Computed properties of ScLu2TaO7 (Cmcm)

ScLu2TaO7 was built from LaLu2TaO7 (Cmcm; itself a constructed crystal) by replacing La by Sc.

Method
Structure relaxed by r2SCAN in the program VASP. Also run on that structure: the hybrid HSE06 (VASP). Relaxed separately: PBEsol (VASP).

Computing times, on virtual CPUs of a shared Intel Xeon server
Method | k-points | One run
r2SCAN (VASP) | 4×4×3 | 4.5 min on 8 CPUs
PBEsol (VASP) | 4×4×3 | 3 min on 8 CPUs
HSE06 (VASP) | 2×2×2 | 18 min on 16 CPUs
One run is the wall time to compute the 22-atom cell from scratch, at fixed geometry with those k-points, plus any analysis of its bands, orbitals and charges, which differs between methods.

A machine-learned potential finds that this structure, once disturbed, distorts and gains at least 26 meV per atom.

Structure
{"space_group": "Cmcm (No. 63)", "abc_angstrom": [7.301, 10.29, 7.264], "angles": [90, 90, 90], "sites": [["O", "4c", 0, 0.134, 0.75], ["O", "4c", 0, 0.5742, 0.25], ["O", "4c", 0, 0.123, 0.25], ["O", "16h", 0.2, 0.3746, 0.0349], ["Sc", "4a", 0, 0, 0], ["Lu", "8g", 0.2677, 0.2321, 0.25], ["Ta", "4b", 0, 0.5, 0]]}

Lu has 7 O at 2.19 to 2.35 Å; Sc has 8 O at 2.21 to 2.55 Å; Ta has 6 O at 1.97 Å.

Stability
At 0 K, the machine-learned potential MACE-MPA-0 finds it unstable, with imaginary vibration at the zone centre (down to 199i cm⁻¹).

Properties
Property | r2SCAN | HSE06 | PBEsol
Band gap (eV) | 3.39 | 4.55 | 2.82
Formation energy (eV/atom) | −3.609 | n/a | −3.368
Volume per atom (Å³) | 12.40 | n/a | 12.23
Harmonic-mean electron mass (m_e) | 1.082 | n/a | 1.010
Harmonic-mean hole mass (m_e) | 1.74 | n/a | 1.74

In r2SCAN the gap is direct; the valence edge is mainly O p; the conduction edge is mainly Ta d.